Relaxed surfaces of HfNiSi (Pnma)

Miller indices refer to the conventional cell with roughly a = 6.4 Å, b = 3.8 Å, c = 7.2 Å. A slab's termination, or an adsorbate's site, needn't be the most stable one. Unless it was free, the lattice is the bulk crystal's, which may come from another functional.

A (101) slab (12 Hf, 12 Ni and 12 Si atoms), relaxed in r2SCAN:
36
Lattice="3.7707 0 0 0 9.6132 0 0 0 27.8106" pbc="T T F"
Si 0.943 0.09 7.512
Hf 2.828 2.081 7.718
Hf 0.943 6.978 7.815
Ni 2.828 5.146 8.334
Si 0.943 3.895 8.401
Ni 2.828 9.146 8.752
Ni 0.943 1.502 9.503
Si 2.828 6.94 9.709
Ni 0.943 5.637 10.171
Hf 2.828 3.623 10.536
Si 2.828 0.917 10.738
Hf 0.943 8.557 10.703
Si 0.943 4.442 12.288
Hf 2.828 6.413 12.356
Hf 0.943 1.754 12.467
Ni 2.828 9.35 12.936
Si 0.943 8.047 13.369
Ni 2.828 3.864 13.519
Ni 0.943 5.749 14.291
Si 2.828 1.566 14.441
Ni 0.943 0.263 14.875
Hf 2.828 7.859 15.344
Hf 0.943 3.2 15.455
Si 2.828 5.171 15.522
Hf 2.828 1.056 17.108
Si 0.943 8.696 17.073
Hf 0.943 5.99 17.274
Ni 2.828 3.976 17.639
Si 0.943 2.673 18.102
Ni 2.828 8.111 18.308
Ni 0.943 0.468 19.059
Si 2.828 5.718 19.41
Ni 0.943 4.467 19.477
Hf 2.828 2.636 19.995
Hf 0.943 7.533 20.092
Si 2.828 9.524 20.299

A (210) slab (20 Hf, 20 Ni and 20 Si atoms), relaxed in r2SCAN:
60
Lattice="7.1794 0 0 0 9.8866 0 0 0 26.1921" pbc="T T F"
Si 4.463 0.385 7.466
Si 6.306 5.328 7.466
Hf 5.798 2.736 7.79
Hf 4.971 7.679 7.79
Ni 4.1 4.845 8.282
Ni 6.669 9.789 8.282
Ni 3.168 2.127 8.447
Ni 0.421 7.07 8.447
Hf 1.359 4.336 8.737
Hf 2.23 9.28 8.737
Si 0.852 1.697 8.768
Si 2.737 6.641 8.768
Si 4.384 3.308 9.975
Si 6.385 8.251 9.975
Hf 4.934 0.669 10.17
Hf 5.835 5.612 10.17
Ni 6.734 2.723 10.552
Ni 4.035 7.666 10.552
Ni 0.471 0.152 10.758
Ni 3.119 5.095 10.758
Hf 2.222 2.212 11.166
Hf 1.367 7.155 11.166
Si 0.812 4.523 11.369
Si 2.777 9.466 11.369
Si 6.376 1.222 12.388
Si 4.393 6.166 12.388
Hf 4.929 3.532 12.571
Hf 5.84 8.475 12.571
Ni 4.037 0.673 13.005
Ni 6.732 5.616 13.005
Ni 0.447 3.013 13.187
Ni 3.142 7.956 13.187
Hf 1.339 0.154 13.621
Hf 2.25 5.097 13.621
Si 2.786 2.463 13.804
Si 0.804 7.407 13.804
Si 6.367 4.106 14.823
Si 4.402 9.05 14.823
Hf 5.812 1.474 15.026
Hf 4.957 6.417 15.026
Ni 4.061 3.534 15.434
Ni 6.708 8.477 15.434
Ni 3.144 0.962 15.64
Ni 0.446 5.906 15.64
Hf 1.344 3.016 16.022
Hf 2.245 7.96 16.022
Si 0.794 0.378 16.217
Si 2.795 5.321 16.217
Si 4.442 1.988 17.424
Si 6.327 6.932 17.424
Hf 5.82 4.292 17.455
Hf 4.949 9.236 17.455
Ni 6.758 1.559 17.745
Ni 4.011 6.502 17.745
Ni 3.08 3.784 17.911
Ni 0.51 8.727 17.911
Hf 2.208 0.95 18.402
Hf 1.382 5.893 18.402
Si 0.873 3.301 18.726
Si 2.716 8.244 18.726

A (112) slab (20 Hf, 20 Ni and 20 Si atoms), relaxed in r2SCAN:
60
Lattice="7.4222 0 0 -3.5909 9.6818 0 0 0 25.9182" pbc="T T F"
Si 4.125 7.02 7.549
Si 1.214 9.613 7.587
Ni 6.169 1.766 7.783
Hf -1.288 8.725 7.883
Hf 0.672 3.916 7.994
Ni 3.494 4.942 8.242
Ni -1.243 6.04 8.286
Hf 1.484 7.029 8.436
Si 0.897 1.289 8.53
Hf 3.43 2.097 8.511
Si 5.501 3.857 8.569
Ni 3.294 9.054 8.655
Ni 0.767 9.32 9.92
Si 2.088 4.908 9.998
Si -0.62 7.475 10.103
Hf 4.226 6.616 10.25
Hf 6.194 1.721 10.272
Ni 1.61 2.689 10.52
Ni 4.15 3.828 10.564
Hf -0.48 4.814 10.783
Hf -2.092 9.621 10.863
Si 2.798 8.779 10.983
Si 3.639 1.631 11.167
Ni 1.394 6.921 11.194
Ni -1.133 7.1 12.319
Si 0.177 2.733 12.369
Si 4.851 5.271 12.472
Hf 2.305 4.411 12.657
Hf 0.692 9.197 12.693
Ni 7.136 0.519 12.924
Ni 2.202 1.66 12.994
Hf 5.054 2.664 13.225
Hf 3.442 7.45 13.261
Si 0.896 6.59 13.447
Si -1.852 9.127 13.549
Ni -0.543 4.761 13.6
Ni 4.353 4.94 14.724
Si 5.699 0.549 14.751
Si 2.949 3.082 14.936
Hf 0.417 2.24 15.055
Hf -1.196 7.047 15.135
Ni 1.597 8.033 15.354
Ni -3.285 9.172 15.399
Hf 3.144 0.458 15.646
Hf 1.521 5.245 15.668
Si -1.055 4.386 15.815
Si 3.659 6.953 15.92
Ni 4.98 2.541 15.998
Ni 2.453 2.807 17.263
Si 0.246 8.004 17.349
Hf 5.908 0.083 17.408
Si 1.018 0.89 17.388
Hf 4.263 4.831 17.482
Ni -0.433 5.821 17.633
Ni 2.253 6.919 17.676
Hf -2.348 7.945 17.925
Hf -0.387 3.136 18.035
Ni 3.168 0.413 18.136
Si 4.533 2.247 18.332
Si 1.622 4.841 18.369

A (013) slab (24 Hf, 24 Ni and 24 Si atoms), relaxed in r2SCAN:
72
Lattice="6.3931 0 0 0 13.3981 0 0 0 25.8838" pbc="T T F"
Si 1.748 0.036 7.561
Si 1.449 6.735 7.561
Hf 0.013 4.47 7.744
Hf 3.183 11.169 7.744
Si 4.618 2.523 7.925
Si 4.972 9.222 7.925
Ni 2.278 2.245 8.014
Ni 0.918 8.944 8.014
Ni 3.954 0.314 8.139
Ni 5.636 7.014 8.139
Hf 3.226 4.811 8.292
Hf 6.364 11.51 8.292
Hf 0.088 1.172 9.386
Hf 3.109 7.871 9.386
Si 1.428 3.553 9.796
Ni 0.941 5.828 9.83
Si 1.769 10.252 9.796
Ni 2.256 12.527 9.83
Si 4.945 5.98 10.031
Si 4.644 12.679 10.031
Ni 5.489 3.727 10.079
Ni 4.101 10.426 10.079
Hf 3.314 1.687 10.326
Hf 6.276 8.386 10.326
Hf 3.104 4.72 11.544
Hf 0.093 11.419 11.544
Si 1.421 0.377 11.744
Si 1.775 7.076 11.744
Ni 0.875 2.613 11.797
Ni 2.322 9.312 11.797
Ni 5.47 0.563 12.022
Ni 4.12 7.262 12.022
Si 4.927 2.844 12.16
Si 4.662 9.543 12.16
Hf 6.289 5.214 12.307
Hf 3.3 11.913 12.307
Hf 3.093 1.485 13.576
Hf 0.104 8.184 13.576
Si 1.731 3.855 13.723
Si 1.466 10.554 13.723
Ni 2.273 6.136 13.862
Ni 0.923 12.835 13.862
Ni 4.071 4.086 14.087
Si 4.618 6.322 14.14
Ni 5.518 10.785 14.087
Si 4.972 13.021 14.14
Hf 6.3 1.979 14.34
Hf 3.289 8.678 14.34
Hf 0.117 5.012 15.558
Hf 3.079 11.712 15.558
Ni 2.292 2.973 15.804
Ni 0.904 9.672 15.804
Si 1.749 0.719 15.853
Si 1.448 7.418 15.853
Ni 4.137 0.872 16.054
Si 4.624 3.146 16.088
Ni 5.452 7.571 16.054
Si 4.965 9.845 16.088
Hf 3.284 5.527 16.497
Hf 6.306 12.226 16.497
Hf 0.029 1.888 17.592
Hf 3.167 8.587 17.592
Ni 0.758 6.385 17.745
Ni 2.439 13.084 17.745
Ni 5.475 4.454 17.869
Ni 4.115 11.153 17.869
Si 1.421 4.176 17.959
Si 1.775 10.875 17.959
Hf 3.21 2.229 18.139
Hf 6.38 8.928 18.139
Si 4.944 6.663 18.322
Si 4.645 13.362 18.322
